Relaxed structures from a DFT study of one Ga atom on free-standing monolayer 1T-ZrS2 with one S vacancy in the upper face

They can include metastable forms and reference structures, such as a clean host or a free molecule. Learned potentials proposed many of the starting structures, and made any amorphous part.

A slab (GaS31Zr16, net moment 1 μB), relaxed in r2SCAN+rVV10:
48
Lattice="14.7135 0 0 -7.3568 12.7423 0 0 0 17" pbc="T T F"
S 10.877 2.214 6.11
S 3.833 2.235 6.216
S 7.339 8.305 6.215
S -1.816 5.318 6.316
S 1.843 11.658 6.313
S 0.009 2.07 6.353
S 7.329 2.173 6.365
S 1.874 5.328 6.393
S 5.528 5.301 6.412
S 9.139 5.307 6.365
S -3.678 8.48 6.362
S 0.027 8.479 6.363
S 3.678 8.454 6.393
S -5.574 11.714 6.36
S -1.826 11.689 6.362
S 5.569 11.701 6.352
Zr 12.598 1.222 7.408
Zr 2.112 1.221 7.503
Zr 7.356 10.302 7.502
Zr 9.098 1.038 7.724
Zr 11.007 4.344 7.725
Zr 5.591 1.054 7.844
Zr 0.03 4.281 7.766
Zr -1.836 7.445 7.789
Zr 1.824 7.441 7.849
Zr 9.239 7.373 7.842
Zr -3.678 10.617 7.786
Zr -0.008 10.611 7.787
Zr 3.663 10.575 7.763
Zr 3.714 4.311 7.903
Zr 7.324 4.266 7.885
Zr 5.481 7.37 7.901
S 11.118 0.084 9.141
S 12.842 3.072 9.141
S 3.595 0.044 9.161
S 1.81 3.083 9.177
S 5.591 9.634 9.175
S 9.116 9.606 9.161
S 7.385 0.011 9.297
S 5.524 3.175 9.315
S 9.248 3.157 9.276
S -0.022 6.336 9.262
S 11.039 6.342 9.297
S 7.37 6.372 9.313
S -1.861 9.571 9.251
S 1.86 9.594 9.261
S 3.663 6.382 9.38
Ga 11.036 2.12 10.89

A slab (GaS31Zr16, net moment 1 μB), relaxed in r2SCAN+rVV10:
48
Lattice="14.7135 0 0 -7.3568 12.7423 0 0 0 17" pbc="T T F"
S -0.003 2.142 6.519
S 3.829 2.208 6.609
S 10.881 2.207 6.61
S -1.896 5.311 6.705
S 1.891 5.312 6.706
S 7.354 8.283 6.665
S -0.002 8.478 6.702
S -5.565 11.638 6.653
S 5.56 11.637 6.654
S -1.845 11.687 6.745
S 1.841 11.687 6.745
S 7.355 2.132 6.824
S 5.552 5.265 6.827
S 9.157 5.264 6.829
S -3.721 8.441 6.751
S 3.716 8.442 6.753
Zr 1.983 1.136 7.756
Zr 12.726 1.135 7.757
Zr 7.354 10.323 7.886
Zr -0.002 4.252 8.017
Zr -3.678 10.578 8.148
Zr -0.002 10.582 8.132
Zr 5.548 1.04 8.242
Zr 9.161 1.04 8.243
Zr 3.688 4.246 8.233
Zr 11.021 4.246 8.232
Zr -1.837 7.416 8.166
Zr 1.834 7.416 8.168
Zr 3.674 10.577 8.15
Zr 7.354 4.234 8.349
Zr 5.471 7.332 8.288
Zr 9.238 7.333 8.286
S 3.507 0.03 9.483
S 11.202 0.031 9.484
S -1.752 3.033 9.517
S 1.748 3.032 9.519
S -0.002 6.282 9.565
S -1.861 9.552 9.599
S 1.856 9.552 9.6
S 5.599 9.613 9.556
S 9.111 9.613 9.554
S 5.468 3.131 9.706
S 9.242 3.132 9.706
S -3.617 6.351 9.701
S 3.613 6.35 9.703
S 7.355 6.354 9.749
S -0.002 12.691 9.671
Ga 0 1.361 10.481

A slab (GaS31Zr16, net moment 1 μB), relaxed in r2SCAN+rVV10:
48
Lattice="14.7135 0 0 -7.3568 12.7423 0 0 0 17" pbc="T T F"
Ga 7.362 10.767 6.125
S 3.823 2.195 7.669
S 10.887 2.196 7.665
S -0.002 2.034 7.799
S -1.865 5.323 7.778
S 1.862 5.324 7.78
S -0.001 8.491 7.797
S 7.355 8.486 7.838
S 7.356 2.138 7.868
S 5.555 5.335 7.857
S 9.155 5.335 7.861
S -3.722 8.504 7.877
S 3.718 8.503 7.879
S -1.865 11.672 7.862
S 1.863 11.671 7.86
S -5.688 11.636 8.021
S 5.68 11.633 8.019
Zr 2.093 1.258 8.999
Zr 12.616 1.254 8.993
Zr 0 4.266 9.189
Zr -1.829 7.422 9.242
Zr 1.827 7.422 9.246
Zr -0.001 10.608 9.243
Zr 5.583 1.069 9.328
Zr 9.124 1.067 9.33
Zr 3.717 4.338 9.285
Zr 10.995 4.336 9.285
Zr 7.353 4.259 9.36
Zr 5.452 7.357 9.393
Zr 9.254 7.359 9.39
Zr -3.635 10.585 9.352
Zr 3.634 10.584 9.355
Zr 7.351 10.245 9.47
S 3.587 0.067 10.644
S 11.124 0.069 10.643
S 1.82 3.117 10.621
S 12.887 3.116 10.613
S -0.003 6.332 10.678
S -1.815 9.542 10.745
S 1.808 9.543 10.744
S 5.491 3.193 10.756
S 9.219 3.193 10.756
S -3.623 6.365 10.813
S 3.614 6.366 10.816
S 7.356 6.36 10.8
S -0.003 12.735 10.788
S -5.457 9.545 10.867
S 5.451 9.547 10.875

A slab (GaS31Zr16, net moment 1 μB), relaxed in r2SCAN+rVV10:
48
Lattice="14.7135 0 0 -7.3568 12.7423 0 0 0 17" pbc="T T F"
Ga 3.579 10.562 6.166
S 3.842 2.22 7.698
S 10.874 2.191 7.693
S 7.333 8.325 7.693
S -1.848 5.314 7.82
S -3.682 8.488 7.821
S 0.031 8.515 7.847
S -0.021 2.037 7.863
S 7.374 2.141 7.882
S 1.858 5.335 7.864
S 5.54 5.319 7.882
S 9.167 5.294 7.861
S 3.682 8.558 7.913
S -5.606 11.709 7.863
S -1.809 11.687 7.864
S 1.893 11.655 7.913
S 5.492 11.668 7.895
Zr 2.117 1.225 8.993
Zr 12.589 1.226 9.021
Zr 7.354 10.293 9.021
Zr 5.609 1.054 9.343
Zr -0.011 4.252 9.262
Zr 3.716 4.334 9.343
Zr 11.003 4.322 9.311
Zr -1.837 7.436 9.256
Zr 1.804 7.419 9.319
Zr 9.242 7.371 9.311
Zr -3.682 10.611 9.262
Zr -0.031 10.598 9.32
Zr 9.124 1.086 9.383
Zr 7.36 4.251 9.379
Zr 5.501 7.362 9.383
Zr 3.667 10.614 9.556
S 3.589 0.045 10.645
S 1.831 3.09 10.645
S 12.865 3.121 10.646
S 9.133 9.585 10.646
S -0.026 6.337 10.742
S -1.884 9.556 10.744
S 11.139 0.095 10.752
S 5.508 3.182 10.772
S 9.212 3.203 10.799
S -3.674 6.376 10.793
S 3.658 6.374 10.834
S 7.377 6.38 10.799
S 1.799 9.536 10.825
S 5.649 9.603 10.753
S -0.01 12.729 10.834

A slab (GaS31Zr16, net moment 1 μB), relaxed in r2SCAN+rVV10:
48
Lattice="14.7135 0 0 -7.3568 12.7423 0 0 0 17" pbc="T T F"
Ga -7.336 12.734 6.14
S 3.815 2.199 7.768
S 10.899 2.203 7.754
S 7.36 8.34 7.766
S 0.006 8.493 7.841
S 0 2.016 7.918
S 7.356 2.153 7.93
S -1.849 5.297 7.872
S 1.853 5.3 7.884
S 5.544 5.295 7.915
S 9.172 5.296 7.931
S -3.698 8.492 7.888
S 3.693 8.488 7.88
S -5.62 11.74 7.927
S -1.845 11.701 7.89
S 1.844 11.695 7.871
S 5.609 11.733 7.916
Zr 2.131 1.247 9.142
Zr 12.575 1.232 9.12
Zr 7.34 10.274 9.14
Zr 0.003 4.307 9.338
Zr -1.838 7.43 9.273
Zr 1.84 7.434 9.286
Zr -3.622 10.586 9.342
Zr 0.004 10.619 9.275
Zr 3.63 10.587 9.338
Zr 5.6 1.067 9.395
Zr 9.109 1.058 9.39
Zr 7.355 4.249 9.437
Zr 3.722 4.33 9.39
Zr 10.994 4.323 9.391
Zr 5.467 7.355 9.388
Zr 9.232 7.361 9.395
S 3.608 0.017 10.723
S 11.099 0.023 10.719
S 1.811 3.123 10.74
S 12.885 3.118 10.716
S 5.558 9.611 10.74
S 9.144 9.607 10.72
S 5.502 3.182 10.84
S 9.203 3.18 10.845
S -0.009 6.374 10.759
S 7.351 6.386 10.841
S -1.844 9.558 10.769
S 1.832 9.561 10.758
S -3.655 6.39 10.856
S 3.634 6.395 10.86
S -0.005 12.709 10.858

A slab (GaS31Zr16, net moment 1 μB), relaxed in r2SCAN+rVV10:
48
Lattice="14.7135 0 0 -7.3568 12.7423 0 0 0 17" pbc="T T F"
S 5.475 11.658 6.518
S 10.862 2.201 6.611
S 7.336 8.31 6.611
S 0.034 2.095 6.656
S 3.836 2.217 6.669
S -1.868 5.291 6.747
S 3.676 8.435 6.708
S -3.711 8.483 6.747
S -0.01 8.491 6.705
S -5.528 11.728 6.656
S 1.784 11.712 6.708
S 7.352 2.165 6.828
S 1.88 5.289 6.756
S 5.549 5.288 6.828
S 9.164 5.293 6.823
S -1.838 11.729 6.756
Zr 12.713 1.138 7.758
Zr 7.34 10.444 7.758
Zr 2.068 1.196 7.89
Zr 3.651 10.605 8.017
Zr -1.833 7.439 8.133
Zr 9.168 1.061 8.233
Zr 0.009 4.257 8.152
Zr 11.013 4.274 8.243
Zr 1.827 7.433 8.17
Zr 5.5 7.413 8.233
Zr 9.206 7.404 8.243
Zr -3.668 10.625 8.152
Zr -0.008 10.611 8.17
Zr 5.601 1.061 8.288
Zr 7.344 4.242 8.346
Zr 3.718 4.324 8.288
S 12.905 3.013 9.485
S 5.579 9.698 9.519
S 9.06 9.673 9.485
S 3.829 12.729 9.52
S 3.564 0.032 9.559
S 1.808 3.074 9.559
S -0.012 6.344 9.602
S -1.871 9.563 9.602
S 1.892 9.589 9.567
S 5.508 3.182 9.748
S 9.24 3.159 9.706
S -3.66 6.384 9.671
S 3.64 6.424 9.704
S 7.353 6.426 9.706
S 0.024 12.686 9.704
Ga 6.149 12.048 10.482

A slab (GaS31Zr16, net moment 1 μB), relaxed in r2SCAN+rVV10:
48
Lattice="14.7135 0 0 -7.3568 12.7423 0 0 0 17" pbc="T T F"
S -0.01 2.209 6.886
S -5.455 11.636 6.889
S 5.43 11.633 6.886
S 3.754 2.17 7.098
S 10.937 2.17 7.098
S -1.886 5.298 7.129
S 1.862 5.297 7.127
S 7.346 8.389 7.096
S -3.714 8.465 7.129
S -0.012 8.491 7.113
S 3.69 8.464 7.126
S -1.841 11.71 7.128
S 1.816 11.711 7.127
S 7.345 2.155 7.192
S 5.536 5.286 7.191
S 9.154 5.287 7.192
Ga 7.343 12.741 7.338
Zr 2.085 1.206 8.543
Zr 12.606 1.205 8.545
Zr -0.011 4.317 8.532
Zr 7.345 10.317 8.54
Zr -3.626 10.577 8.533
Zr 3.604 10.578 8.53
Zr 5.575 1.062 8.642
Zr 9.115 1.063 8.641
Zr 3.705 4.302 8.641
Zr 10.986 4.3 8.642
Zr -1.847 7.431 8.554
Zr 1.823 7.432 8.552
Zr 5.474 7.367 8.639
Zr 9.214 7.366 8.642
Zr -0.011 10.61 8.553
Zr 7.345 4.243 8.728
S -1.81 3.144 10.02
S 1.786 3.144 10.02
S -0.011 6.354 10.017
S -5.542 9.607 10.018
S -1.862 9.559 10.017
S 1.839 9.56 10.016
S 5.518 9.607 10.017
S -3.742 12.721 10.02
S 3.719 12.721 10.02
S 5.483 3.169 10.114
S 9.206 3.168 10.114
S -3.656 6.386 10.09
S 3.634 6.387 10.089
S 7.344 6.393 10.114
S -0.011 12.699 10.089
